Relaxed structures: Fm-3m Al(110) on R-3m BaSiF6(11-20)

5 cells of Al(110) on 2 of BaSiF6(11-20), with [1-11] along [0001]; the film is strained by +1.4% and +0.7% in the plane and −0.6% along its normal. The learned potential PET-MAD placed the film on the substrate, for up to three pairs of terminations. DFT then relaxed up to 6 Å on each side of the interface, with the rest of the substrate held and the rest of the film rigid, and the same atoms of each slab alone.

The interface (Al45Ba12F72Si12), relaxed in r2SCAN+rVV10:
141
Lattice="3.3983 6.0493 0 -6.0463 6.0493 0 0 0 48" pbc="T T F"
F -4.737 5.421 7.194
F -0.015 5.421 7.194
F -2.638 6.674 7.189
F 2.085 6.674 7.189
F -2.895 4.521 8.346
F 1.827 4.521 8.346
Si -3.684 6.047 8.322
Si 1.039 6.047 8.322
F -4.472 7.573 8.35
F 0.25 7.573 8.35
Ba -0.66 3.023 8.471
Ba -1.984 9.073 8.471
F -4.729 5.48 9.562
F -0.006 5.48 9.562
F -2.631 6.616 9.556
F 2.092 6.616 9.556
F 0.616 2.49 10.816
F -1.941 3.558 10.817
F -0.708 8.54 10.816
F -3.265 9.608 10.817
Si -3.023 3.024 12.012
Si 1.7 3.024 12.012
F -3.724 4.563 12.001
F 0.998 4.563 12.001
Ba -6.045 6.048 11.957
Ba -1.323 6.048 11.957
F -3.644 7.536 12.002
F 1.078 7.536 12.002
F 0.612 2.489 13.191
F -1.936 3.56 13.191
F -0.712 8.538 13.191
F -3.26 9.61 13.191
F -4.773 5.514 14.382
F -0.05 5.514 14.382
F -2.598 6.585 14.382
F 2.124 6.585 14.382
Ba -0.662 3.025 15.569
F -2.979 4.506 15.569
F 1.743 4.506 15.569
Si -3.685 6.049 15.569
Si 1.037 6.049 15.569
F -4.391 7.592 15.569
F 0.331 7.592 15.569
Ba -1.986 9.074 15.569
F -4.773 5.514 16.757
F -0.05 5.514 16.757
F -2.598 6.585 16.757
F 2.124 6.585 16.757
F 0.612 2.489 17.947
F -1.936 3.56 17.947
F -0.712 8.538 17.947
F -3.26 9.61 17.947
Ba 0 0 19.135
Si -3.023 3.025 19.135
Si 1.699 3.025 19.135
F -3.729 4.568 19.135
F 0.993 4.568 19.135
Ba -1.324 6.049 19.135
F -3.641 7.531 19.135
F 1.081 7.531 19.135
F 0.612 2.489 20.322
F -1.936 3.56 20.322
F -0.712 8.538 20.322
F -3.26 9.61 20.322
F -4.773 5.514 21.513
F -0.05 5.514 21.513
F -2.598 6.585 21.513
F 2.124 6.585 21.513
Ba -0.666 3.02 22.705
F -2.988 4.517 22.693
F 1.743 4.502 22.7
Si 1.043 6.045 22.698
Si -3.691 6.053 22.697
F -4.391 7.596 22.704
F 0.341 7.581 22.695
Ba -1.982 9.078 22.705
F -4.79 5.533 23.877
F -0.034 5.504 23.889
F -2.613 6.593 23.889
F 2.143 6.564 23.877
F -1.948 3.569 25
F -0.701 8.529 25.003
F 0.619 2.479 25.198
F -3.273 9.618 25.19
Si -3.022 3.024 26.211
F -3.774 4.566 26.198
Ba -1.323 6.049 26.239
F 1.128 7.531 26.191
Ba -6.045 6.049 26.305
Si 1.7 3.025 26.372
F 0.974 4.553 26.407
F -3.62 7.546 26.396
F -1.931 3.592 27.327
F -0.715 8.506 27.327
F 0.623 2.467 27.581
F -3.266 9.638 27.57
Al 0.404 2.418 29.821
Al -3.894 4.874 29.819
Al 1.264 7.232 29.82
Al -3.033 9.689 29.827
Al -1.315 6.053 29.863
Al -1.732 3.624 31.139
Al 0.858 4.814 31.127
Al -6.037 6.054 31.145
Al -3.489 7.292 31.127
Al -0.898 8.481 31.14
Al 0.417 2.417 32.607
Al -3.889 4.861 32.58
Al -1.316 6.053 32.59
Al 1.257 7.245 32.58
Al -3.05 9.69 32.608
Al -1.739 3.632 33.964
Al 0.831 4.847 33.972
Al -6.039 6.053 33.974
Al -3.465 7.259 33.972
Al -0.895 8.473 33.965
Al 0.421 2.423 35.388
Al -3.887 4.843 35.388
Al -1.318 6.053 35.388
Al 1.25 7.263 35.388
Al -3.057 9.682 35.388
Al -1.734 3.631 36.816
Al 0.835 4.841 36.816
Al -6.041 6.051 36.816
Al -3.472 7.261 36.816
Al -0.904 8.47 36.816
Al 0.42 2.421 38.171
Al -3.887 4.84 38.171
Al -1.319 6.05 38.171
Al 1.25 7.26 38.171
Al -3.058 9.68 38.171
Al -1.742 3.627 39.638
Al 0.827 4.837 39.638
Al 3.396 6.047 39.638
Al -3.481 7.257 39.638
Al -0.912 8.467 39.638
Al 0.413 2.416 40.928
Al -3.894 4.835 40.928
Al -1.326 6.045 40.928
Al 1.243 7.255 40.928
Al -3.064 9.675 40.928

The strained slab of Fm-3m Al(110) alone (Al45), relaxed in r2SCAN+rVV10:
45
Lattice="3.3983 6.0493 0 -6.0463 6.0493 0 0 0 25.6" pbc="T T F"
Al 0.42 2.424 7.239
Al -3.888 4.844 7.239
Al -1.319 6.054 7.239
Al 1.25 7.264 7.239
Al -3.058 9.683 7.239
Al -1.733 3.635 8.568
Al 0.835 4.845 8.568
Al -6.04 6.054 8.568
Al -3.472 7.264 8.568
Al -0.903 8.474 8.568
Al 0.421 2.426 10.002
Al -3.886 4.845 10.002
Al -1.318 6.055 10.002
Al 1.251 7.265 10.002
Al -3.057 9.685 10.002
Al -1.731 3.636 11.381
Al 0.837 4.846 11.381
Al -6.039 6.056 11.381
Al -3.47 7.266 11.381
Al -0.902 8.476 11.381
Al 0.424 2.428 12.793
Al -3.883 4.847 12.793
Al -1.315 6.057 12.793
Al 1.254 7.267 12.793
Al -3.054 9.687 12.793
Al -1.73 3.636 14.22
Al 0.838 4.846 14.22
Al -6.038 6.055 14.22
Al -3.469 7.265 14.22
Al -0.9 8.475 14.22
Al 0.423 2.425 15.576
Al -3.884 4.845 15.576
Al -1.315 6.055 15.576
Al 1.253 7.265 15.576
Al -3.054 9.684 15.576
Al 0.001 0.002 17.043
Al -1.738 3.632 17.043
Al 0.83 4.842 17.043
Al -3.477 7.261 17.043
Al -0.909 8.471 17.043
Al 0.417 2.421 18.333
Al -3.891 4.84 18.333
Al -1.322 6.05 18.333
Al 1.246 7.26 18.333
Al -3.061 9.68 18.333
